Relaxed structures: R-3m LiRhO2(10-14) on P42/mnm SnO2(101)

3 cells of LiRhO2(10-14) on 2 of SnO2(101), with [20-2-1] along [10-1]; the film is strained by +4.4% and −1.7% in the plane and −1.3% along its normal. The learned potential PET-MAD placed the film on the substrate, for up to three pairs of terminations. DFT then relaxed up to 6 Å on each side of the interface, with the rest of the substrate held and the rest of the film rigid, and the same atoms of each slab alone.

The interface (27 Li, 110 O, 27 Rh and 28 Sn atoms), relaxed in r2SCAN+rVV10:
192
Lattice="0 5.7317 0 -9.5039 0 0 0 0 50.4" pbc="T T F"
O -8.627 0.989 7.183
O -3.876 0.989 7.183
O -8.009 3.851 7.181
O -3.257 3.851 7.181
Sn -7.309 2.227 8.055
Sn -2.557 2.227 8.055
Sn -9.322 5.092 8.055
Sn -4.57 5.092 8.055
O -6.218 0.513 8.753
O -1.466 0.513 8.753
O -5.663 3.379 8.756
O -0.911 3.379 8.756
O -8.049 2.027 9.936
O -3.297 2.027 9.936
O -8.584 4.892 9.938
O -3.832 4.892 9.938
Sn -7.097 0.357 10.662
Sn -2.345 0.357 10.662
Sn -4.784 3.222 10.663
Sn -0.032 3.222 10.663
O -5.679 1.568 11.483
O -0.927 1.568 11.483
O -6.204 4.433 11.481
O -1.452 4.433 11.481
O -8.052 0.232 12.51
O -3.3 0.232 12.51
O -8.58 3.098 12.51
O -3.828 3.098 12.51
Sn -4.752 1.436 13.323
Sn 0 1.436 13.323
Sn -7.128 4.302 13.323
Sn -2.376 4.302 13.323
O -6.204 2.64 14.135
O -1.452 2.64 14.135
O -5.676 5.506 14.135
O -0.923 5.506 14.135
O -8.58 1.306 15.167
O -3.828 1.306 15.167
O -8.052 4.172 15.167
O -3.3 4.172 15.167
Sn -7.128 2.51 15.98
Sn -2.376 2.51 15.98
Sn -4.752 5.376 15.98
Sn 0 5.376 15.98
O -6.204 0.848 16.792
O -1.452 0.848 16.792
O -5.676 3.714 16.792
O -0.923 3.714 16.792
O -8.052 2.38 17.825
O -3.3 2.38 17.825
O -8.58 5.246 17.825
O -3.828 5.246 17.825
Sn -7.128 0.718 18.637
Sn -2.376 0.718 18.637
Sn -4.752 3.584 18.637
Sn 0 3.584 18.637
O -5.676 1.922 19.449
O -0.923 1.922 19.449
O -6.204 4.788 19.449
O -1.452 4.788 19.449
O -8.05 0.607 20.475
O -3.297 0.582 20.484
O -3.818 3.434 20.487
O -8.575 3.457 20.466
Sn -4.713 1.769 21.319
Sn -0.017 1.816 21.265
Sn -2.415 4.646 21.318
Sn -7.109 4.685 21.263
O -0.941 0.135 22.022
O -6.177 2.997 22.018
O -5.653 0.13 22.126
O -1.441 3.019 22.161
O -8.082 4.474 23.032
O -8.593 1.604 23.103
O -3.817 1.666 23.248
O -3.272 4.572 23.223
Sn -7.107 2.756 23.781
Sn -0.05 5.646 23.817
Sn -2.266 2.832 24.057
Sn -4.832 5.729 24.057
O -6.286 1.255 24.737
O -0.475 3.927 24.75
O -6.001 4.131 24.67
O -1.309 1.141 24.775
O -4.424 5.451 26.115
Rh -3.052 3.903 26.383
Li -6.841 1.124 26.503
Li -0.407 1.052 26.61
Rh -6.259 4.176 26.618
O -8.055 5.364 26.556
Li -2.941 0.932 26.723
O -7.797 2.834 26.711
Rh -0.058 3.997 26.727
O -4.688 2.952 26.848
O -1.585 2.594 26.912
O -1.642 5.153 26.865
Rh -7.889 2.557 28.749
O -6.309 3.916 28.715
Li -8.027 5.438 28.661
O -9.491 1.236 28.82
O -6.325 1.205 28.779
O -3.161 1.201 28.83
Rh -4.74 2.547 28.766
O -9.454 3.886 28.778
Rh -1.596 2.563 28.875
Li -4.725 5.301 28.892
Li -1.744 5.271 28.878
O -3.214 3.844 28.974
Rh -6.342 0.994 30.842
O -7.92 2.334 30.795
O -4.758 2.315 30.811
Li -6.4 3.882 30.83
Rh -9.501 0.992 30.86
Rh -3.172 0.986 30.875
O -1.587 2.306 30.916
Li -3.216 3.816 30.93
Li -9.464 3.867 30.859
O -7.913 5.386 30.89
O -4.773 5.389 30.899
O -1.578 5.393 30.907
O -6.342 0.782 32.91
O -3.174 0.782 32.91
O -0.006 0.782 32.91
Li -7.926 2.307 32.934
Li -4.758 2.307 32.934
Li -1.59 2.307 32.934
Rh -7.926 5.172 32.934
Rh -4.758 5.172 32.934
Rh -1.59 5.172 32.934
O -6.342 3.831 32.959
O -3.174 3.831 32.959
O -0.006 3.831 32.959
Li -6.342 0.753 35.007
Li -3.174 0.753 35.007
Li -0.006 0.753 35.007
O -7.926 2.277 35.032
O -4.758 2.277 35.032
O -1.59 2.277 35.032
Rh -6.342 3.619 35.007
Rh -3.174 3.619 35.007
Rh -0.006 3.619 35.007
O -7.926 4.96 34.983
O -4.758 4.96 34.983
O -1.59 4.96 34.983
O -6.342 0.723 37.105
O -3.174 0.723 37.105
O -0.006 0.723 37.105
Rh -7.926 2.065 37.08
Rh -4.758 2.065 37.08
Rh -1.59 2.065 37.08
O -6.342 3.407 37.055
O -3.174 3.407 37.055
O -0.006 3.407 37.055
Li -7.926 4.931 37.08
Li -4.758 4.931 37.08
Li -1.59 4.931 37.08
Rh -6.34 0.505 39.141
Rh -3.172 0.505 39.141
Rh -0.004 0.505 39.141
O -7.922 1.85 39.133
O -4.754 1.85 39.133
O -1.586 1.85 39.133
Li -6.364 3.392 39.085
Li -3.196 3.392 39.085
Li -0.028 3.392 39.085
O -7.922 4.896 39.128
O -4.754 4.896 39.128
O -1.586 4.896 39.128
O -6.34 0.265 41.173
O -3.172 0.265 41.173
O -0.004 0.265 41.173
Li -7.942 1.788 41.244
Li -4.774 1.788 41.244
Li -1.607 1.788 41.244
Rh -7.926 4.664 41.208
Rh -4.758 4.664 41.208
Rh -1.59 4.664 41.208
O -6.34 3.335 41.302
O -3.172 3.335 41.302
O -0.004 3.335 41.302
Li -6.345 0.414 43.222
Li -3.177 0.414 43.222
Li -0.009 0.414 43.222
O -7.929 1.827 43.222
O -4.761 1.827 43.222
O -1.593 1.827 43.222
O -7.93 4.489 43.237
O -4.762 4.489 43.237
O -1.594 4.489 43.237
Rh -6.345 3.128 43.278
Rh -3.177 3.128 43.278
Rh -0.009 3.128 43.278

The strained slab of R-3m LiRhO2(10-14) alone (27 Li, 54 O and 27 Rh atoms), relaxed in r2SCAN+rVV10:
108
Lattice="0 5.7317 0 -9.5039 0 0 0 0 30.24" pbc="T T F"
Rh -9.463 4.147 6.826
Rh -6.295 4.147 6.826
Rh -3.127 4.147 6.826
Li -6.54 1.151 6.888
Li -3.373 1.152 6.888
Li -0.203 1.151 6.889
O -7.869 2.771 6.875
O -4.701 2.771 6.875
O -1.533 2.771 6.875
O -7.878 5.424 6.864
O -4.71 5.424 6.864
O -1.541 5.424 6.864
O -9.47 3.909 8.792
O -6.302 3.909 8.792
O -3.134 3.909 8.792
O -9.475 1.267 8.949
O -6.307 1.267 8.949
O -3.139 1.267 8.949
Rh -7.891 2.592 8.893
Rh -4.724 2.592 8.893
Rh -1.556 2.592 8.893
Li -7.974 5.478 8.861
Li -4.806 5.478 8.86
Li -1.639 5.478 8.86
Rh -9.486 1.027 10.98
Rh -6.318 1.027 10.98
Rh -3.15 1.027 10.98
O -7.901 2.366 10.972
O -4.734 2.366 10.972
O -1.566 2.366 10.972
Li -6.347 3.861 11.027
Li -3.179 3.861 11.027
Li -0.012 3.861 11.027
O -7.901 5.415 10.999
O -4.734 5.415 10.999
O -1.566 5.415 10.999
O -9.49 0.811 13.022
O -6.322 0.811 13.022
O -3.154 0.811 13.022
Li -7.906 2.336 13.047
Li -4.738 2.336 13.047
Li -1.57 2.336 13.047
Rh -7.906 5.201 13.047
Rh -4.738 5.201 13.047
Rh -1.57 5.201 13.047
O -9.49 3.86 13.072
O -6.322 3.86 13.072
O -3.154 3.86 13.072
Li -9.49 0.782 15.12
Li -6.322 0.782 15.12
Li -3.154 0.782 15.12
O -7.906 2.306 15.145
O -4.738 2.306 15.145
O -1.57 2.306 15.145
Rh -9.49 3.648 15.12
Rh -6.322 3.648 15.12
Rh -3.154 3.648 15.12
O -7.906 4.989 15.095
O -4.738 4.989 15.095
O -1.57 4.989 15.095
O -9.49 0.752 17.218
O -6.322 0.752 17.218
O -3.154 0.752 17.218
Rh -7.906 2.094 17.193
Rh -4.738 2.094 17.193
Rh -1.57 2.094 17.193
O -9.49 3.436 17.168
O -6.322 3.436 17.168
O -3.154 3.436 17.168
Li -7.906 4.96 17.193
Li -4.738 4.96 17.193
Li -1.57 4.96 17.193
O -7.902 1.879 19.245
O -4.734 1.879 19.245
O -1.566 1.879 19.245
Li -6.344 3.421 19.197
Li -3.176 3.421 19.197
Li -0.008 3.421 19.197
O -7.902 4.925 19.241
O -4.734 4.925 19.241
O -1.566 4.925 19.241
Rh -9.488 0.534 19.253
Rh -6.32 0.534 19.253
Rh -3.152 0.534 19.253
O -9.488 0.294 21.286
O -6.32 0.294 21.286
O -3.152 0.294 21.286
Rh -7.905 4.693 21.321
Rh -4.737 4.693 21.321
Rh -1.569 4.693 21.321
Li -7.922 1.817 21.357
Li -4.754 1.817 21.357
Li -1.587 1.817 21.357
O -9.488 3.364 21.415
O -6.32 3.364 21.415
O -3.152 3.364 21.415
Li -9.493 0.443 23.335
Li -6.325 0.443 23.335
Li -3.157 0.443 23.335
O -7.909 1.856 23.335
O -4.741 1.856 23.335
O -1.573 1.856 23.335
O -7.91 4.519 23.35
O -4.742 4.519 23.35
O -1.574 4.519 23.35
Rh -9.493 3.157 23.391
Rh -6.325 3.157 23.391
Rh -3.157 3.157 23.391
